Relaxed structures from a DFT study of one Mg atom on free-standing graphene with a six-atom hole (one ring)

They can include metastable forms and reference structures, such as a clean host or a free molecule. Learned potentials proposed many of the starting structures, and made any amorphous part.

A slab (C66Mg), relaxed in r2SCAN+rVV10:
67
Lattice="14.7285 0 0 -7.3642 12.7552 0 0 0 14" pbc="T T F"
Mg 13.832 0.004 0.029
C 3.645 0.717 0.037
C 6.108 0.712 0.034
C 8.56 0.713 0.029
C 11.036 0.732 0.026
C 4.88 1.427 0.032
C 7.333 1.419 0.03
C 9.793 1.424 0.028
C 12.249 1.435 0.025
C 2.495 1.466 0.032
C 2.413 2.835 0.023
C 4.871 2.839 0.024
C 7.327 2.842 0.027
C 9.78 2.839 0.03
C 12.217 2.825 0.028
C -0.051 2.913 0.024
C -1.275 3.547 0.027
C 1.173 3.543 0.022
C 3.648 3.548 0.02
C 6.103 3.55 0.024
C 8.549 3.549 0.03
C 11 3.549 0.031
C -1.268 4.971 0.03
C 1.18 4.969 0.021
C 3.641 4.967 0.017
C 6.099 4.962 0.023
C 8.547 4.963 0.032
C 11.002 4.97 0.036
C -2.501 5.677 0.037
C -0.043 5.674 0.027
C 2.414 5.673 0.018
C 4.866 5.673 0.019
C 7.323 5.668 0.029
C 9.778 5.677 0.038
C -2.498 7.091 0.043
C -0.041 7.096 0.031
C 2.414 7.087 0.02
C 4.863 7.087 0.02
C 7.321 7.09 0.033
C 9.778 7.091 0.044
C -3.724 7.797 0.048
C -1.266 7.802 0.04
C 1.183 7.801 0.026
C 3.637 7.795 0.02
C 6.096 7.793 0.027
C 8.545 7.795 0.042
C -1.261 9.215 0.043
C 1.185 9.215 0.029
C 3.635 9.215 0.023
C 6.09 9.217 0.031
C 8.538 9.221 0.047
C -2.493 9.925 0.049
C -0.038 9.922 0.036
C 2.416 9.925 0.026
C 4.853 9.939 0.026
C 7.313 9.851 0.04
C -2.484 11.337 0.047
C -0.031 11.345 0.036
C 2.428 11.34 0.027
C 4.885 11.329 0.027
C -3.719 12.048 0.047
C 3.672 12.032 0.026
C -1.257 12.052 0.04
C 1.196 12.052 0.03
C -3.716 9.217 0.052
C -4.952 9.929 0.053
C -4.87 11.299 0.052

A slab (C66Mg, net moment 1 μB), relaxed in r2SCAN+rVV10:
67
Lattice="14.7285 0 0 -7.3642 12.7552 0 0 0 14" pbc="T T F"
Mg 0.683 0.374 0.02
C 3.675 0.735 0.022
C 6.134 0.71 0.019
C 8.582 0.704 0.017
C 11.046 0.709 0.017
C 2.47 1.427 0.023
C 4.913 1.423 0.02
C 7.36 1.414 0.018
C 9.807 1.417 0.017
C 12.213 1.44 0.017
C -0.004 2.758 0.019
C 2.473 2.819 0.022
C 4.913 2.838 0.021
C 7.364 2.835 0.019
C 9.816 2.832 0.018
C 12.279 2.819 0.018
C -1.196 3.512 0.019
C 1.198 3.506 0.021
C 3.686 3.546 0.021
C 6.138 3.546 0.02
C 8.587 3.543 0.019
C 11.042 3.536 0.019
C -1.225 4.941 0.02
C 1.212 4.935 0.021
C 3.68 4.96 0.02
C 6.137 4.962 0.02
C 8.587 4.959 0.019
C 11.044 4.956 0.019
C -2.457 5.66 0.02
C -0.008 5.655 0.02
C 2.442 5.654 0.02
C 4.905 5.67 0.02
C 7.36 5.666 0.02
C 9.815 5.67 0.02
C -2.466 7.081 0.02
C -0.012 7.077 0.02
C 2.442 7.073 0.019
C 4.9 7.082 0.019
C 7.359 7.087 0.02
C 9.813 7.088 0.02
C -3.693 7.8 0.02
C -1.239 7.791 0.02
C 1.212 7.786 0.019
C 3.666 7.781 0.019
C 6.131 7.788 0.019
C 8.582 7.798 0.02
C -3.699 9.226 0.02
C -1.242 9.208 0.019
C 1.207 9.201 0.018
C 3.66 9.2 0.018
C 6.136 9.212 0.019
C 8.579 9.225 0.019
C -2.471 9.924 0.02
C -0.018 9.913 0.019
C 2.435 9.912 0.017
C 4.892 9.914 0.018
C 7.352 9.857 0.019
C -4.923 9.968 0.02
C -2.485 11.338 0.02
C -0.019 11.334 0.018
C 2.432 11.326 0.017
C 4.814 11.284 0.017
C -4.979 11.374 0.02
C -3.734 12.041 0.021
C -1.25 12.045 0.019
C 1.207 12.042 0.017
C 3.667 12.036 0.016

A slab (C66Mg, net moment 1 μB), relaxed in r2SCAN+rVV10:
67
Lattice="14.7285 0 0 -7.3642 12.7552 0 0 0 14" pbc="T T F"
C 3.66 0.704 6.997
C 6.128 0.704 6.99
C 8.59 0.703 6.988
C 11.058 0.703 6.991
C 4.897 1.415 6.991
C 7.357 1.411 6.987
C 9.819 1.416 6.987
C 12.22 1.449 6.989
C 2.5 1.451 6.995
C 2.45 2.827 6.99
C 4.902 2.83 6.988
C 7.359 2.83 6.986
C 9.816 2.829 6.985
C 12.27 2.825 6.986
C -0.005 2.935 6.987
C 3.68 3.543 6.989
C 6.133 3.539 6.987
C 8.585 3.538 6.985
C 11.036 3.544 6.985
C -1.23 3.552 6.986
C 1.22 3.552 6.988
C -1.233 4.977 6.986
C 1.223 4.977 6.987
C 3.677 4.962 6.988
C 6.131 4.951 6.988
C 8.587 4.951 6.988
C 11.041 4.961 6.987
C -2.465 5.68 6.988
C -0.006 5.681 6.987
C 2.454 5.681 6.988
C 4.902 5.664 6.99
C 7.358 5.658 6.99
C 9.815 5.665 6.989
C -2.465 7.096 6.991
C -0.005 7.1 6.989
C 2.455 7.095 6.99
C 4.904 7.08 6.993
C 7.359 7.072 6.996
C 9.812 7.079 6.995
C -3.697 7.806 6.996
C -1.234 7.805 6.991
C 1.223 7.804 6.99
C 3.684 7.805 6.993
C 6.132 7.781 6.998
C 8.584 7.78 6.999
C -3.702 9.229 7
C -1.235 9.218 6.994
C 1.225 9.218 6.992
C 3.692 9.229 6.997
C 6.155 9.195 7.004
C 8.561 9.196 7.006
C -2.47 9.925 6.998
C -0.006 9.923 6.992
C 2.458 9.926 6.994
C 7.359 9.894 7.009
C -4.935 9.959 7.006
C 4.922 9.955 7.002
C -2.48 11.337 6.998
C -0.006 11.342 6.992
C 2.469 11.337 6.994
C -4.98 11.371 7.008
C 4.969 11.371 7.004
C -3.735 12.026 7.002
C -1.242 12.044 6.993
C 1.23 12.043 6.991
C 3.721 12.026 6.996
Mg 7.378 11.967 7.015
